Au2CdGeTe4 (I-4)

This crystal was modelled from Ag2CdGeTe4 (I-4; itself a constructed crystal) by replacing Ag by Au.

Method
r2SCAN: meta-GGA DFT, gave the structure
PBEsol: plane-wave DFT, relaxed for itself
SevenNet-l3i5: machine-learned potential, relaxed for itself
HSE06: hybrid DFT, relaxed for itself

Computing times, on virtual CPUs of a shared AMD EPYC server
Method | k-points | One run
r2SCAN | 8×8×8 | 4.6 min on 1 CPU
PBEsol | 8×8×8 | 2.5 min on 1 CPU
HSE06 | 8×8×8 | 1.7 min on 16 CPUs
SevenNet-l3i5 | n/a | under 1 s on 1 CPU
One run is the wall time to compute the 8-atom cell from scratch, at fixed geometry with those k-points, plus any analysis of its bands, orbitals and charges, which differs between methods.

HSE06 tends to make a metal's bands too wide and its moments too large, so a GGA is often nearer to measurement. The density of states is a broadened average over interpolated bands, and can be 20% or more from the value at the Fermi level itself.

Structure
The crystal is tetragonal (I-4). Its primitive cell in extended XYZ format, in Å:
8
Lattice="-3.1623 3.1623 6.3214 3.1623 -3.1623 6.3214 3.1623 3.1623 -6.3214" pbc="T T T"
Ge 0 3.162 3.161
Au 0 0 0
Au 3.162 0 3.161
Cd 0 0 6.321
Te -1.591 1.671 4.677
Te 1.671 1.591 7.966
Te 4.753 1.491 -1.644
Te 1.491 1.572 1.644

Properties
Method | Formation energy (eV/atom) | Volume per atom (Å³) | Bulk modulus (GPa) | Density of states within 0.4 eV of E_F (states/eV per atom)
r2SCAN | −0.149 | 31.61 | n/a | 0.14
PBEsol | −0.074 | 30.87 | n/a | 0.21
SevenNet-l3i5 | −0.170 | 32.81 | 44 | n/a
HSE06 | −0.199 | 31.57 | n/a | n/a

It has no band gap in r2SCAN.

Stability
At 0 K, r2SCAN finds no imaginary vibration at the zone centre.